Relaxed structures: Fm-3m Pt(110) on F-43m VFeSb(110)

2 cells of Pt(110) on 1 of VFeSb(110), with [001] along [1-10]; the film is strained by +3.1% and +3.1% in the plane and −2.7% along its normal. The learned potential PET-MAD placed the film on the substrate, for up to three pairs of terminations. DFT then relaxed up to 6 Å on each side of the interface, with the rest of the substrate held and the rest of the film rigid, and the same atoms of each slab alone.

The strained slab of Fm-3m Pt(110) alone (Pt18), relaxed in r2SCAN+rVV10:
18
Lattice="4.0576 0 0 0 5.7383 0 0 0 24" pbc="T T F"
Pt 2.033 0.369 6.784
Pt 2.033 3.237 6.784
Pt 0.004 1.722 7.819
Pt 0.004 4.592 7.818
Pt 2.032 2.839 9.363
Pt 2.032 5.709 9.363
Pt 0.003 1.364 10.611
Pt 0.003 4.234 10.611
Pt 2.032 2.813 12.002
Pt 2.032 5.683 12.002
Pt 0.004 1.379 13.327
Pt 0.004 4.248 13.327
Pt 2.035 2.814 14.643
Pt 2.035 5.683 14.643
Pt 0.012 1.378 16.164
Pt 0.012 4.247 16.164
Pt 2.042 2.811 17.234
Pt 2.042 5.68 17.234
